Relaxed crystal structures

TcBr3 (P63/mcm), relaxed in r2SCAN+rVV10:
{"group": "P6_3/mcm", "cell": {"a": 6.457, "c": 6.133}, "sites": [["Tc", "2b", 0, 0, 0], ["Br", "6g", 0.3132, 0, 0.25]]}

TcCl4 (P2/c), relaxed in r2SCAN+rVV10:
{"group": "P2/c", "cell": {"a": 6.087, "b": 7.015, "c": 6.023, "beta": 108.91}, "sites": [["Tc", "2e", 0, 0.1431, 0.25], ["Cl", "4g", 0.2309, 0.1168, -0.0018], ["Cl", "4g", 0.2448, 0.3593, 0.4744]]}

TcCl4 (P2/c), relaxed in r2SCAN+rVV10:
{"group": "P2/c", "cell": {"a": 6.538, "b": 6.138, "c": 12.046, "beta": 92.32}, "sites": [["Tc", "4g", 0.2042, 0.2376, 0.3219], ["Cl", "2e", 0, 0.5461, 0.25], ["Cl", "4g", 0.8818, 0.0903, 0.3661], ["Cl", "2f", 0.5, 0.4188, 0.25], ["Cl", "4g", 0.3724, 0.9313, 0.3714], ["Cl", "4g", 0.2533, 0.3993, 0.4877]]}

ReTcCl8 (Pc), relaxed in r2SCAN+rVV10:
{"group": "Pc", "cell": {"a": 6.405, "b": 6.185, "c": 12.043, "beta": 93.19}, "sites": [["Tc", "2a", 0.19, 0.237, 0.3156], ["Re", "2a", 0.8088, 0.239, 0.1829], ["Cl", "2a", 0.0001, 0.557, 0.2474], ["Cl", "2a", 0.871, 0.089, 0.369], ["Cl", "2a", 0.1257, 0.0916, 0.1272], ["Cl", "2a", 0.5027, 0.416, 0.2496], ["Cl", "2a", 0.3651, 0.9337, 0.3675], ["Cl", "2a", 0.6323, 0.9356, 0.1304], ["Cl", "2a", 0.2499, 0.3959, 0.4827], ["Cl", "2a", 0.7459, 0.3965, 0.0152]]}

ReTcCl8 (P2), relaxed in r2SCAN+rVV10:
{"group": "P2", "cell": {"a": 6.424, "b": 6.187, "c": 12.059, "beta": 93.03}, "sites": [["Tc", "2e", 0.2049, 0.238, 0.0721], ["Cl", "1a", 0, 0.5463, 0], ["Cl", "2e", 0.8793, 0.0908, 0.1162], ["Cl", "1c", 0.5, 0.4219, 0], ["Cl", "2e", 0.3771, 0.9339, 0.1222], ["Cl", "2e", 0.2591, 0.3977, 0.2381], ["Re", "2e", 0.1831, 0.7632, 0.563], ["Cl", "1b", 0, 0.4387, 0.5], ["Cl", "2e", 0.869, 0.9089, 0.624], ["Cl", "1d", 0.5, 0.5896, 0.5], ["Cl", "2e", 0.3576, 0.0675, 0.6156], ["Cl", "2e", 0.2458, 0.6055, 0.7308]]}

ReTcBr8 (Pc), relaxed in r2SCAN+rVV10:
{"group": "Pc", "cell": {"a": 6.816, "b": 6.532, "c": 12.75, "beta": 92.97}, "sites": [["Tc", "2a", 0.2, 0.2362, 0.3205], ["Re", "2a", 0.8125, 0.2376, 0.1842], ["Br", "2a", 0.0065, 0.5547, 0.2509], ["Br", "2a", 0.8781, 0.0881, 0.371], ["Br", "2a", 0.1325, 0.0888, 0.132], ["Br", "2a", 0.5083, 0.4202, 0.252], ["Br", "2a", 0.3758, 0.9295, 0.373], ["Br", "2a", 0.6357, 0.9303, 0.1315], ["Br", "2a", 0.258, 0.398, 0.4889], ["Br", "2a", 0.7531, 0.3978, 0.0148]]}

TcI3 (Pmmn), relaxed in r2SCAN:
{"group": "Pmmn", "origin": 2, "cell": {"a": 12.52, "b": 6.546, "c": 7.223}, "sites": [["Tc", "4e", 0.25, 0.4802, 0.2569], ["I", "2a", 0.25, 0.25, 0.5685], ["I", "4f", 0.4059, 0.25, 0.1016], ["I", "2b", 0.25, 0.75, 0.965], ["I", "4f", 0.6044, 0.25, 0.5972]]}

ReTcBr8 (P2), relaxed in r2SCAN+rVV10:
{"group": "P2", "cell": {"a": 6.773, "b": 6.556, "c": 12.758, "beta": 93.25}, "sites": [["Tc", "2e", 0.2038, 0.237, 0.0721], ["Br", "1a", 0, 0.5482, 0], ["Br", "2e", 0.8761, 0.0894, 0.1169], ["Br", "1c", 0.5, 0.4251, 0], ["Br", "2e", 0.3783, 0.9297, 0.1232], ["Br", "2e", 0.2597, 0.3981, 0.2402], ["Re", "2e", 0.1778, 0.7647, 0.5617], ["Br", "1b", 0, 0.4367, 0.5], ["Br", "2e", 0.8643, 0.9103, 0.6251], ["Br", "1d", 0.5, 0.5868, 0.5], ["Br", "2e", 0.3571, 0.0709, 0.6163], ["Br", "2e", 0.2452, 0.6061, 0.732]]}
